Relaxed surfaces of Y2SSe (R3m)

Miller indices refer to the conventional cell with roughly a = 3.9 Å, c = 21.2 Å. A slab's termination, or an adsorbate's site, needn't be the most stable one. Unless it was free, the lattice is the bulk crystal's, which may come from another functional.

A (01-12) slab (5 S, 5 Se and 10 Y atoms), relaxed in r2SCAN with the first 8 atoms held:
20
Lattice="3.8905 0 0 0 7.3443 0 0 0 29.7582" pbc="T T F"
Se 1.945 3.286 11.951
Y 0 1.275 12.485
S 0 6.196 14.066
Y 1.945 4.193 14.602
Se 0 2.255 15.159
Y 1.945 0.245 15.693
S 1.945 5.166 17.274
Y 0 3.162 17.81
S 0 0.824 7.941
Y 1.945 6.348 8.394
Se 0 4.334 8.521
Y 1.945 2.341 9.272
S 1.945 7.218 10.943
Y 0 5.193 11.362
Se 1.945 1.219 18.373
Y 0 6.552 18.967
S 0 4.06 20.431
Y 1.945 2.015 21.008
Y 1.945 5.521 21.764
Se 0 0.201 21.935

A (01-15) slab (6 S, 6 Se and 12 Y atoms), relaxed in r2SCAN with the first 8 atoms held:
24
Lattice="3.8905 0 0 1.9453 8.9681 0 0 0 29.0448" pbc="T T F"
Y 1.945 7.481 12.904
Se 1.945 0.581 13.125
Y 3.891 2.59 13.298
S 1.945 4.653 13.514
Y 3.891 5.371 15.531
Se 1.945 7.439 15.752
Y 1.945 0.48 15.925
S 3.891 2.543 16.141
Se 1.945 4.742 7.553
Y 3.891 2.65 7.835
Y 3.891 6.715 8.184
S 1.945 8.783 8.297
Y 1.945 0.575 10.248
Y 1.945 4.711 10.549
Se 3.891 2.673 10.553
S 3.891 6.742 10.899
Y 1.945 3.216 18.269
Se 3.891 5.304 18.363
Y 1.945 7.336 18.559
S 1.945 0.437 18.755
Y 3.891 1.174 20.636
Y 3.891 5.31 21.081
S 1.945 7.291 21.294
Se 1.945 3.185 21.355

A (01-18) slab (7 S, 7 Se and 14 Y atoms), relaxed in r2SCAN with the first 10 atoms held:
28
Lattice="3.8905 0 0 0 11.385 0 0 0 29.726" pbc="T T F"
Se 1.945 10.181 12.481
Y 0 0.711 13.112
S 1.945 2.668 13.799
Y 1.945 5.56 13.858
Se 0 7.522 14.55
Y 1.945 9.437 15.182
S 0 0.009 15.868
Y 0 2.901 15.927
Se 1.945 4.863 16.619
Y 0 6.778 17.251
Y 0 2.145 7.842
Se 1.945 4.218 8.08
Y 0 5.989 9.12
S 1.945 7.919 9.71
Y 1.945 10.818 9.697
Se 0 1.391 10.45
Y 1.945 3.364 10.946
S 0 5.296 11.729
Y 0 8.195 11.788
S 1.945 8.764 17.895
Y 1.945 0.21 18.052
Se 0 2.307 18.711
Y 1.945 4.302 19.58
S 0 6.216 19.915
Y 0 9.014 19.87
Se 1.945 10.669 21.089
Y 0 1.4 21.28
S 1.945 3.064 21.945

A (10-11) slab (5 S, 5 Se and 10 Y atoms), relaxed in r2SCAN with the first 9 atoms held:
20
Lattice="3.8905 0 0 -1.9453 7.082 0 0 0 31.3676" pbc="T T F"
Se 1.945 6.079 12.351
S 1.945 2.55 12.918
Y 0 4.528 13.738
Y 0 1.006 14.303
Se 0 6.613 15.678
S 0 3.084 16.245
Y 1.945 5.062 17.064
Y 1.945 1.541 17.63
Se 0 0.065 19.004
Y 0 0.305 7.889
Se 0 5.568 8.806
S 0 2.095 9.815
Y 1.945 4.089 10.341
Y 1.945 0.471 10.983
S 1.945 3.554 19.561
Y 0 5.576 20.38
Y 0 2.008 21.041
Se 1.945 0.656 22.596
S 0 4.096 22.778
Y 1.945 5.829 23.285

A (0 1 -1 11) slab (7 S, 7 Se and 14 Y atoms), relaxed in r2SCAN with the first 12 atoms held:
28
Lattice="3.8905 0 0 1.9453 14.1956 0 0 0 28.0967" pbc="T T F"
Se 3.891 11.897 11.94
S 3.891 4.272 12.149
Y 3.891 7.125 12.629
Y 1.945 13.699 12.844
Se 1.945 8.965 13.599
S 1.945 1.34 13.808
Y 1.945 4.193 14.288
Y 3.891 10.767 14.504
Se 3.891 6.033 15.259
S 1.945 12.603 15.468
Y 3.891 1.261 15.948
Y 1.945 7.835 16.163
Y 3.891 1.74 7.848
Se 1.945 3.749 8.384
Y 3.891 13.043 9.322
Y 3.891 5.341 9.664
Se 3.891 0.628 10.338
S 1.945 7.147 10.537
Y 1.945 9.969 10.951
Y 1.945 2.5 11.103
Se 1.945 3.148 16.953
S 3.891 9.729 16.958
Y 3.891 12.478 17.427
Y 3.891 5.005 18.163
S 1.945 6.695 18.578
Se 1.945 13.976 18.834
Y 1.945 1.827 19.359
S 3.891 3.345 20.274

A (10-14) slab (5 S, 5 Se and 10 Y atoms), relaxed in r2SCAN with the first 6 atoms held:
20
Lattice="3.8905 0 0 0 8.3111 0 0 0 28.4887" pbc="T T F"
Se 0 0.966 12.335
Y 0 3.589 13.319
Y 1.945 0.1 14.226
S 0 6.27 14.267
Se 1.945 2.787 15.169
Y 1.945 5.41 16.154
Y 0 8.04 7.699
S 0 2.56 8.587
Y 1.945 4.758 8.594
Se 1.945 7.452 9.55
Y 1.945 1.768 10.436
S 1.945 4.436 11.421
Y 0 6.566 11.379
Y 0 1.924 17.052
S 1.945 8.065 17.181
Se 0 4.727 18.015
Y 0 7.311 19.319
Y 1.945 3.631 19.734
S 0 1.718 19.853
Se 1.945 6.195 20.944

A (1 2 -3 14) slab (11 S, 11 Se and 22 Y atoms), relaxed in r2SCAN with the first 16 atoms held:
44
Lattice="9.1767 0 0 0 10.2933 0 0 0 25.7646" pbc="T T F"
S 1.66 1.47 11.157
Y 8.409 2.941 11.322
Se 6.033 4.411 11.531
Y 3.599 5.882 11.691
S 0.836 5.147 12.128
Y 7.584 6.617 12.292
Se 5.209 8.088 12.502
Y 2.775 9.558 12.662
S 0.011 8.823 13.098
Y 6.759 0 13.263
Se 4.384 1.47 13.472
Y 1.95 2.941 13.632
S 8.363 2.206 14.068
Y 5.935 3.676 14.233
Se 3.559 5.147 14.442
Y 1.125 6.617 14.602
Se 0.101 0.105 7.533
Y 6.884 1.562 8.022
S 4.24 0.8 8.283
Se 8.575 3.765 8.413
Y 1.73 2.113 8.519
Y 6.014 5.043 8.901
S 3.271 4.417 9.25
Se 7.589 7.36 9.399
Y 0.84 5.848 9.527
Y 5.104 8.887 9.821
Y 0.078 9.502 10.233
S 2.434 8.032 10.259
Se 6.901 0.686 10.597
Y 4.456 2.214 10.701
S 7.578 5.878 15.014
Y 5.126 7.366 15.196
Se 2.793 8.863 15.362
Y 0.328 10.213 15.572
S 6.739 9.542 15.941
Y 4.357 0.847 16.165
Y 8.639 3.7 16.385
Se 1.876 2.153 16.613
S 5.878 3.011 16.905
Y 3.486 4.481 17.062
Y 7.85 7.42 17.297
Se 0.949 5.728 17.673
S 4.952 6.738 17.862
Y 2.48 7.981 17.887

A (2 0 -2 11) slab (9 S, 9 Se and 18 Y atoms), relaxed in r2SCAN with the first 12 atoms held:
36
Lattice="3.8905 0 0 -1.9453 18.66 0 0 0 26.0883" pbc="T T F"
Y 0 12.629 11.438
Y 1.945 17.533 11.601
S 0 15.423 11.967
Se 0 1.672 12.126
Y 0 4.414 12.7
Y 1.945 9.318 12.864
S 0 7.208 13.229
Se 1.945 12.117 13.388
Y 1.945 14.859 13.963
Y 1.945 1.103 14.126
S 1.945 17.653 14.492
Se 1.945 3.903 14.651
Y 1.945 18.43 7.742
Y 1.945 4.889 8.059
Se 1.945 7.659 8.129
S 0 2.724 8.218
Y 1.945 10.326 8.983
Y 0 15.313 9.128
S 1.945 13.191 9.461
Se 0 18.109 9.659
Y 1.945 2.169 10.134
Y 0 7.061 10.214
S 1.945 4.999 10.75
Se 0 9.865 10.861
Y 1.945 6.637 15.287
Y 0 11.571 15.374
S 1.945 9.429 15.725
Se 0 14.466 15.908
Y 0 3.245 16.545
Y 0 17.226 16.792
S 1.945 1.316 16.93
Se 0 6.122 17.318
Y 0 8.945 17.736
Y 1.945 13.601 17.752
S 0 11.695 18.169
Se 1.945 16.343 18.555

A (02-21) slab (7 S, 7 Se and 14 Y atoms), relaxed in r2SCAN with the first 10 atoms held:
28
Lattice="3.8905 0 0 -1.9453 14.0298 0 0 0 27.3408" pbc="T T F"
Y 0 6.547 11.988
Y 0 10.103 12.274
S 1.945 1.226 12.688
Se 1.945 4.788 12.974
Y 1.945 13.428 13.668
Y 0 2.953 13.953
S 0 8.106 14.367
Se 0 11.668 14.653
Y 1.945 6.278 15.347
Y 1.945 9.833 15.632
S 0 8.733 7.931
Y 1.945 7.025 8.746
Y 1.945 10.366 9.016
Se 0 5.092 9.411
S 0 1.512 9.588
Y 0 13.76 10.203
Y 1.945 3.236 10.567
S 1.945 8.405 11.082
Se 1.945 12.003 11.291
S 0 0.921 16.164
Se 0 4.539 16.319
Y 0 13.025 16.997
Y 1.945 2.754 17.182
S 1.945 7.721 17.719
Se 1.945 11.493 18.33
Y 0 9.472 18.618
Y 0 5.788 18.769
Se 1.945 4.033 19.662

A (1 1 -2 12) slab (8 S, 8 Se and 16 Y atoms), relaxed in r2SCAN with the first 16 atoms held:
32
Lattice="6.7386 0 0 2.2462 10.4613 0 0 0 24.4596" pbc="T T F"
Y 5.615 0.291 10.254
S 6.739 2.903 10.25
Y 5.615 5.569 10.306
Se 6.739 8.186 10.308
S 3.369 1.456 11.551
Y 2.246 4.122 11.607
Se 3.369 6.739 11.609
Y 4.492 9.305 11.554
S 6.739 0.01 12.851
Y 5.615 2.675 12.907
Se 6.739 5.292 12.909
Y 7.862 7.859 12.854
Y 2.246 1.228 14.207
Se 3.369 3.845 14.209
Y 4.492 6.412 14.154
S 5.615 9.024 14.151
Se 4.448 0.681 7.506
S 6.621 5.852 7.683
Y 5.617 3.247 7.835
Y 5.629 8.448 7.878
Se 3.278 9.564 8.841
Y 2.274 1.643 9.013
S 3.419 4.251 9.025
Y 2.206 6.87 9.058
Y 7.799 5.089 15.438
S 2.268 7.657 15.389
Y 7.895 10.339 15.397
Se 6.853 2.422 15.689
Y 4.529 3.436 16.596
Y 4.498 8.818 16.552
S 5.5 6.086 16.703
Se 3.492 0.808 17.076

A (2 1 -3 13) slab (11 S, 11 Se and 22 Y atoms), relaxed in r2SCAN with the first 18 atoms held:
44
Lattice="9.1767 0 0 2.4741 9.9916 0 0 0 26.6672" pbc="T T F"
S 7.328 8.79 11.235
Y 10.092 9.62 11.438
Y 4.075 3.535 11.649
Se 3.349 8.26 12.02
S 6.504 2.177 12.235
Y 9.267 3.007 12.438
Y 5.725 6.914 12.648
Se 2.525 1.647 13.019
S 8.153 5.556 13.234
Y 1.74 6.386 13.438
Y 4.9 0.301 13.648
Se 4.174 5.026 14.019
S 9.802 8.934 14.234
Y 3.39 9.765 14.437
Y 6.55 3.68 14.648
Se 5.823 8.405 15.019
S 8.978 2.322 15.234
Y 2.565 3.152 15.437
Y 8.876 0.128 7.849
S 4.677 8.863 8.241
Y 7.599 9.684 8.633
Y 1.414 3.396 8.735
Se 9.917 7.966 8.812
S 3.965 2.099 9.269
Y 6.799 2.855 9.471
Y 3.305 6.899 9.614
Se 9.216 1.506 10.129
S 5.688 5.403 10.279
Y 8.43 6.168 10.492
Y 2.416 0.178 10.629
Se 1.747 4.914 11.004
Y 8.21 7.066 15.745
Se 5.114 1.726 15.992
S 1.396 5.626 16.147
Y 4.082 6.54 16.349
Y 7.44 0.3 16.95
Se 6.634 5.26 17.141
S 3.166 9.028 17.153
Y 3.262 0.053 17.3
Y 9.045 3.738 17.576
Se 8.057 8.607 18.119
S 2.39 2.562 18.173
Y 5.029 3.302 18.209
Se 7.431 2.091 19.108
